Relaxed point defects in Mn4Co3 (I4/mmm)

Each is one defect in a periodic cell, named by the atoms that it adds and removes. Nearby atoms may have rearranged, and its site needn't be the most stable one. Unless it was free, the lattice is the bulk crystal's, which may come from another functional.

One Co vacancy (Co47Mn64, net moment 6.1 μB), relaxed in r2SCAN:
111
Lattice="-5.7995 -5.7995 0 -11.599 0 0 -23.198 0 -19.8163" pbc="T T T"
Mn -36.243 -4.354 -18.409
Mn -33.352 -4.354 -18.409
Mn -30.495 -4.302 -18.367
Mn -27.5 -4.302 -18.367
Mn -33.299 -1.498 -18.367
Mn -24.696 -1.498 -18.367
Mn -30.443 -1.445 -18.409
Mn -27.552 -1.445 -18.409
Co -31.897 -2.9 -16.958
Co -28.998 -2.905 -16.984
Co -26.098 -2.9 -16.958
Co -23.198 -2.895 -16.984
Co -28.998 0 -16.985
Co -26.093 0 -16.984
Co -23.198 0 -16.983
Co -20.303 0 -16.984
Mn -33.351 -4.354 -15.6
Mn -30.442 -4.355 -15.59
Mn -27.553 -4.355 -15.59
Mn -24.644 -4.354 -15.6
Mn -30.443 -1.446 -15.6
Mn -27.552 -1.446 -15.6
Mn -24.643 -1.445 -15.59
Mn -21.753 -1.445 -15.59
Mn -28.998 -2.898 -14.08
Mn -26.098 -2.9 -14.084
Mn -23.198 -2.901 -14.08
Mn -20.298 -2.9 -14.084
Mn -26.099 0 -14.08
Mn -23.198 0 -14.072
Mn -20.297 0 -14.08
Mn -17.399 0 -14.079
Co -30.448 -4.349 -12.702
Co -27.547 -4.349 -12.702
Co -24.648 -4.349 -12.703
Co -21.748 -4.349 -12.703
Co -27.548 -1.45 -12.703
Co -24.649 -1.451 -12.702
Co -21.747 -1.451 -12.702
Co -18.849 -1.45 -12.703
Mn -26.098 -2.9 -11.297
Mn -23.198 -2.9 -11.296
Mn -20.298 -2.9 -11.297
Mn -17.399 -2.9 -11.296
Mn -23.198 0 -11.294
Mn -20.298 0 -11.296
Mn -17.399 0 -11.296
Mn -14.499 0 -11.296
Co -24.648 -4.35 -9.908
Co -21.748 -4.35 -9.908
Co -18.849 -4.349 -9.908
Co -15.948 -4.349 -9.908
Co -21.747 -1.451 -9.908
Co -13.05 -1.451 -9.908
Co -18.848 -1.45 -9.908
Co -15.949 -1.45 -9.908
Mn -23.198 -2.9 -8.52
Mn -20.298 -2.9 -8.519
Mn -17.399 -2.9 -8.52
Mn -14.499 -2.9 -8.519
Mn -20.298 0 -8.52
Mn -17.399 0 -8.52
Mn -14.499 0 -8.52
Mn -11.599 0 -8.522
Co -21.748 -4.349 -7.114
Co -18.849 -4.349 -7.114
Co -15.948 -4.349 -7.114
Co -13.049 -4.349 -7.114
Co -18.849 -1.45 -7.114
Co -15.948 -1.45 -7.114
Co -13.05 -1.451 -7.114
Co -10.148 -1.451 -7.114
Mn -20.298 -2.9 -5.732
Mn -17.399 -2.898 -5.736
Mn -14.499 -2.9 -5.732
Mn -11.599 -2.901 -5.736
Mn -17.399 0 -5.738
Mn -14.5 0 -5.736
Mn -11.599 0 -5.745
Mn -8.698 0 -5.736
Mn -18.843 -4.355 -4.227
Mn -15.954 -4.355 -4.227
Mn -13.045 -4.354 -4.216
Mn -10.153 -4.354 -4.216
Mn -15.953 -1.446 -4.216
Mn -13.044 -1.445 -4.227
Mn -10.154 -1.445 -4.227
Mn -7.245 -1.446 -4.216
Co -14.499 -2.9 -2.858
Co -8.699 -2.9 -2.858
Co -17.399 -2.905 -2.832
Co -11.599 -2.895 -2.832
Co -14.494 0 -2.832
Co -11.599 0 -2.834
Co -8.704 0 -2.832
Co -5.8 0 -2.832
Mn -13.044 -4.354 -1.407
Mn -10.154 -4.354 -1.407
Mn -15.901 -4.302 -1.449
Mn -7.297 -4.302 -1.449
Mn -13.097 -1.498 -1.449
Mn -10.101 -1.498 -1.449
Mn -7.245 -1.445 -1.407
Mn -4.354 -1.445 -1.407
Co -11.599 -2.923 0
Co -8.699 -2.9 0
Co -5.8 -2.877 0
Co -2.9 -2.9 0
Co -8.676 0 0
Co -5.8 0 0
Co -2.923 0 0
